Relaxed structures: Fd-3m Si(111) on Cmc21 Si2N2O(010)

7 cells of Si(111) on 2 of Si2N2O(010), with [12-3] along [001]; the film is strained by +0.9% and −4.5% in the plane and +1.1% along its normal. The learned potential PET-MAD placed the film on the substrate, for up to three pairs of terminations. DFT then relaxed up to 6 Å on each side of the interface, with the rest of the substrate held and the rest of the film rigid, and the same atoms of each slab alone.

The strained slab of Fd-3m Si(111) alone (H7Si112), relaxed in r2SCAN+rVV10:
119
Lattice="-9.6977 0 0 -4.8488 -8.8743 0 0 0 38.4" pbc="T T F"
Si -11.559 -4.493 6.661
Si -1.239 -0.743 6.678
Si -12.323 -8.265 7.387
Si -4.638 -2.009 7.457
Si -5.324 -5.82 7.619
Si -8.892 -7.083 7.657
Si -8.269 -3.193 7.68
Si -3.827 -4.12 7.833
Si -4.83 -8.045 7.887
Si -11.048 -6.434 7.901
Si -10.486 -2.758 7.852
Si -3.166 -0.315 7.89
Si -7.497 -5.324 8.035
Si -6.788 -1.493 7.991
Si -4.092 -4.093 10.244
Si -10.341 -2.815 10.233
Si -4.781 -7.88 10.266
Si -11.026 -6.623 10.274
Si -3.398 -0.289 10.278
Si -7.577 -5.369 10.409
Si -6.89 -1.563 10.367
Si -10.356 -8.709 11.097
Si -6.888 -7.472 11.125
Si -3.439 -6.173 11.102
Si -9.707 -4.893 11.116
Si -6.187 -3.654 11.119
Si -2.747 -2.383 11.105
Si -9.016 -1.11 11.109
Si -10.362 -8.713 13.464
Si -6.898 -7.445 13.464
Si -3.435 -6.178 13.464
Si -9.669 -4.91 13.464
Si -6.205 -3.642 13.464
Si -2.742 -2.374 13.464
Si -8.976 -1.107 13.464
Si -12.469 -8.273 14.281
Si -9.005 -7.005 14.281
Si -5.542 -5.737 14.281
Si -11.776 -4.47 14.281
Si -8.312 -3.202 14.281
Si -4.849 -1.934 14.281
Si -1.385 -0.666 14.281
Si -12.44 -8.29 16.633
Si -8.976 -7.023 16.633
Si -5.513 -5.755 16.633
Si -11.747 -4.487 16.633
Si -8.283 -3.219 16.633
Si -4.82 -1.952 16.633
Si -1.357 -0.684 16.633
Si -4.849 -7.85 17.45
Si -11.083 -6.582 17.45
Si -7.62 -5.315 17.45
Si -4.156 -4.047 17.45
Si -10.39 -2.779 17.45
Si -6.927 -1.511 17.45
Si -3.464 -0.244 17.45
Si -4.82 -7.868 19.801
Si -11.054 -6.6 19.801
Si -7.591 -5.332 19.801
Si -4.127 -4.065 19.801
Si -10.362 -2.797 19.801
Si -6.898 -1.529 19.801
Si -3.435 -0.261 19.801
Si -10.39 -8.695 20.618
Si -6.927 -7.428 20.618
Si -3.464 -6.16 20.618
Si -9.698 -4.892 20.618
Si -6.234 -3.624 20.618
Si -2.771 -2.357 20.618
Si -9.005 -1.089 20.618
Si -10.362 -8.713 22.969
Si -6.898 -7.445 22.969
Si -3.435 -6.178 22.969
Si -9.669 -4.91 22.969
Si -6.205 -3.642 22.969
Si -2.742 -2.374 22.969
Si -8.976 -1.107 22.969
Si -12.469 -8.273 23.787
Si -9.005 -7.005 23.787
Si -5.542 -5.737 23.787
Si -11.776 -4.47 23.787
Si -8.312 -3.202 23.787
Si -4.849 -1.934 23.787
Si -1.385 -0.666 23.787
Si -12.48 -8.267 26.131
Si -9.017 -7 26.131
Si -5.553 -5.732 26.131
Si -11.788 -4.464 26.131
Si -8.324 -3.196 26.131
Si -4.861 -1.928 26.131
Si -1.397 -0.661 26.131
Si -4.896 -7.823 26.942
Si -11.13 -6.555 26.942
Si -7.666 -5.287 26.942
Si -4.203 -4.019 26.942
Si -10.437 -2.752 26.942
Si -6.974 -1.484 26.942
Si -3.51 -0.216 26.942
Si -4.903 -7.824 29.287
Si -11.137 -6.556 29.287
Si -7.674 -5.289 29.287
Si -4.21 -4.021 29.287
Si -10.445 -2.753 29.287
Si -6.981 -1.485 29.287
Si -3.518 -0.218 29.287
Si -10.479 -8.648 30.075
Si -7.016 -7.38 30.075
Si -3.552 -6.112 30.075
Si -9.787 -4.845 30.075
Si -6.323 -3.577 30.075
Si -2.86 -2.309 30.075
Si -9.094 -1.041 30.075
H -10.492 -8.642 31.569
H -7.028 -7.374 31.569
H -3.565 -6.106 31.569
H -9.799 -4.838 31.569
H -6.335 -3.571 31.569
H -2.872 -2.303 31.569
H -9.106 -1.035 31.569

The interface (H7N56O28Si168), relaxed in r2SCAN+rVV10:
259
Lattice="-9.6977 0 0 -4.8488 -8.8743 0 0 0 60.48" pbc="T T F"
O -11.606 -8.872 7.875
O -6.757 -8.872 7.875
N -8.96 -7.148 8.418
N -4.111 -7.148 8.418
N -8.959 -1.725 8.419
N -4.11 -1.725 8.419
Si -12.264 -7.533 8.548
Si -7.415 -7.533 8.548
Si -7.413 -1.339 8.545
Si -2.564 -1.339 8.545
N -11.347 -6.918 9.792
N -6.498 -6.918 9.792
N -6.497 -1.954 9.79
N -1.649 -1.954 9.79
Si -9.667 -7.328 9.926
Si -4.818 -7.328 9.926
Si -9.666 -1.543 9.926
Si -4.817 -1.543 9.926
O -14.429 -8.873 10.486
O -9.58 -8.873 10.486
O -11.83 -4.436 10.679
O -6.981 -4.436 10.679
Si -12.13 -5.982 11.032
Si -7.281 -5.982 11.032
Si -7.281 -2.89 11.032
Si -2.433 -2.89 11.032
N -8.947 -6.341 11.16
N -4.098 -6.341 11.16
N -8.948 -2.53 11.16
N -4.099 -2.53 11.16
N -11.372 -6.362 12.53
N -6.524 -6.362 12.53
N -6.523 -2.512 12.529
N -1.674 -2.512 12.529
Si -9.698 -6.002 12.674
Si -4.849 -6.002 12.674
Si -9.698 -2.872 12.675
Si -4.849 -2.872 12.675
O -9.451 -4.437 13.031
O -4.603 -4.437 13.031
O -7.019 0 13.415
O -2.17 0 13.415
Si -12.123 -7.306 13.755
Si -7.274 -7.306 13.755
Si -7.274 -1.568 13.755
Si -2.425 -1.568 13.755
N -8.948 -6.944 13.903
N -4.1 -6.944 13.903
N -8.948 -1.93 13.903
N -4.1 -1.93 13.903
N -11.373 -6.944 15.268
N -6.524 -6.944 15.268
N -6.524 -1.93 15.268
N -1.675 -1.93 15.268
Si -9.699 -7.306 15.415
Si -4.85 -7.306 15.415
Si -9.699 -1.568 15.415
Si -4.85 -1.568 15.415
O -9.443 0 15.756
O -4.594 0 15.756
O -11.867 -4.437 16.16
O -7.019 -4.437 16.16
Si -12.123 -6.005 16.5
Si -7.274 -6.005 16.5
Si -7.274 -2.869 16.5
Si -2.425 -2.869 16.5
N -8.948 -6.367 16.648
N -4.1 -6.367 16.648
N -8.949 -2.507 16.648
N -4.1 -2.507 16.648
N -11.373 -6.367 18.013
N -6.524 -6.367 18.013
N -6.524 -2.507 18.013
N -1.675 -2.507 18.013
Si -9.699 -6.005 18.16
Si -4.85 -6.005 18.16
Si -9.699 -2.869 18.16
Si -4.85 -2.869 18.16
O -9.443 -4.437 18.501
O -4.594 -4.437 18.501
O -7.019 0 18.904
O -2.17 0 18.904
Si -12.123 -7.306 19.245
Si -7.274 -7.306 19.245
Si -7.274 -1.568 19.245
Si -2.425 -1.568 19.245
N -8.948 -6.944 19.392
N -4.1 -6.944 19.392
N -8.948 -1.93 19.392
N -4.1 -1.93 19.392
N -11.373 -6.944 20.757
N -6.524 -6.944 20.757
N -6.524 -1.93 20.757
N -1.675 -1.93 20.757
Si -9.699 -7.306 20.905
Si -4.85 -7.306 20.905
Si -9.699 -1.568 20.905
Si -4.85 -1.568 20.905
O -4.6 -0.001 21.248
O -14.283 -8.87 21.257
O -7.034 -4.425 21.648
O -11.809 -4.444 21.747
Si -12.129 -6.021 21.993
Si -7.278 -5.994 22.002
Si -7.267 -2.853 22.017
Si -2.401 -2.864 22.002
N -8.94 -6.399 22.146
N -4.13 -6.282 22.077
N -4.082 -2.517 22.112
N -8.937 -2.485 22.166
N -11.377 -6.543 23.466
N -6.503 -2.513 23.541
N -1.633 -2.428 23.49
N -6.559 -6.267 23.561
Si -9.739 -6.06 23.625
Si -4.869 -5.904 23.586
Si -4.821 -2.81 23.633
Si -9.682 -2.898 23.675
O -9.573 -4.488 23.929
O -4.537 -4.365 24.009
O -7.045 -8.774 24.39
Si -12.179 -7.392 24.738
N -4.122 -6.896 24.714
Si -2.385 -1.487 24.704
O -7.038 -0.137 24.721
Si -7.299 -7.227 24.825
N -4.088 -1.754 24.776
Si -7.193 -1.764 24.945
N -8.997 -6.886 24.953
N -8.856 -2.188 25.023
O -14.347 -8.803 26.209
Si -4.82 -7.213 26.243
N -1.69 -1.942 26.21
N -11.579 -6.8 26.253
Si -9.888 -6.894 26.428
N -6.535 -6.93 26.365
N -6.246 -2.251 26.408
Si -9.728 -1.521 26.366
Si -4.649 -1.536 26.379
O -9.714 -8.679 26.879
Si -12.773 -6.463 27.615
Si -2.738 -2.2 27.709
Si -6.271 -3.186 28.003
Si -6.82 -7.204 28.137
Si -9.739 -5.136 28.113
Si -9.069 -1.339 28.533
Si -10.194 -8.792 28.635
Si -11.967 -4.439 28.644
Si -5.525 -5.415 28.867
Si -12.467 -8.389 28.988
Si -8.323 -3.448 29.033
Si -1.53 -0.566 28.996
Si -8.929 -6.966 29.251
Si -4.672 -2.039 29.256
Si -11.898 -4.432 31.125
Si -5.61 -5.64 31.249
Si -12.55 -8.24 31.332
Si -1.505 -0.628 31.336
Si -8.385 -3.268 31.376
Si -9.04 -6.993 31.545
Si -4.984 -1.945 31.524
Si -4.985 -7.768 32.118
Si -11.224 -6.49 32.132
Si -10.536 -2.764 32.099
Si -7.672 -5.282 32.238
Si -4.238 -4.033 32.191
Si -7.114 -1.473 32.189
Si -3.585 -0.243 32.234
Si -4.981 -7.815 34.527
Si -11.215 -6.548 34.527
Si -7.752 -5.28 34.527
Si -4.288 -4.012 34.527
Si -10.523 -2.744 34.527
Si -7.059 -1.476 34.527
Si -3.596 -0.209 34.527
Si -10.552 -8.643 35.344
Si -7.088 -7.375 35.344
Si -3.625 -6.107 35.344
Si -9.859 -4.839 35.344
Si -6.396 -3.572 35.344
Si -2.932 -2.304 35.344
Si -9.166 -1.036 35.344
Si -10.523 -8.66 37.695
Si -7.059 -7.393 37.695
Si -3.596 -6.125 37.695
Si -9.83 -4.857 37.695
Si -6.367 -3.589 37.695
Si -2.903 -2.322 37.695
Si -9.137 -1.054 37.695
Si -12.63 -8.22 38.513
Si -9.166 -6.952 38.513
Si -5.703 -5.685 38.513
Si -11.937 -4.417 38.513
Si -8.474 -3.149 38.513
Si -5.01 -1.881 38.513
Si -1.547 -0.614 38.513
Si -12.601 -8.238 40.864
Si -9.137 -6.97 40.864
Si -5.674 -5.702 40.864
Si -11.908 -4.435 40.864
Si -8.445 -3.167 40.864
Si -4.981 -1.899 40.864
Si -1.518 -0.631 40.864
Si -5.01 -7.798 41.681
Si -11.244 -6.53 41.681
Si -7.781 -5.262 41.681
Si -4.317 -3.994 41.681
Si -10.552 -2.727 41.681
Si -7.088 -1.459 41.681
Si -3.625 -0.191 41.681
Si -4.981 -7.815 44.032
Si -11.215 -6.548 44.032
Si -7.752 -5.28 44.032
Si -4.288 -4.012 44.032
Si -10.523 -2.744 44.032
Si -7.059 -1.476 44.032
Si -3.596 -0.209 44.032
Si -10.552 -8.643 44.85
Si -7.088 -7.375 44.85
Si -3.625 -6.107 44.85
Si -9.859 -4.839 44.85
Si -6.396 -3.572 44.85
Si -2.932 -2.304 44.85
Si -9.166 -1.036 44.85
Si -10.563 -8.637 47.194
Si -7.1 -7.37 47.194
Si -3.636 -6.102 47.194
Si -9.871 -4.834 47.194
Si -6.407 -3.566 47.194
Si -2.944 -2.298 47.194
Si -9.178 -1.031 47.194
Si -12.676 -8.193 48.005
Si -9.213 -6.925 48.005
Si -5.749 -5.657 48.005
Si -11.984 -4.389 48.005
Si -8.52 -3.122 48.005
Si -5.057 -1.854 48.005
Si -1.593 -0.586 48.005
Si -12.684 -8.194 50.35
Si -9.22 -6.926 50.35
Si -5.757 -5.659 50.35
Si -11.991 -4.391 50.35
Si -8.528 -3.123 50.35
Si -5.064 -1.855 50.35
Si -1.601 -0.588 50.35
Si -5.099 -7.75 51.138
Si -11.333 -6.482 51.138
Si -7.87 -5.215 51.138
Si -4.406 -3.947 51.138
Si -10.64 -2.679 51.138
Si -7.177 -1.411 51.138
Si -3.713 -0.144 51.138
H -5.111 -7.744 52.632
H -11.345 -6.476 52.632
H -7.882 -5.208 52.632
H -4.418 -3.941 52.632
H -10.653 -2.673 52.632
H -7.189 -1.405 52.632
H -3.726 -0.137 52.632
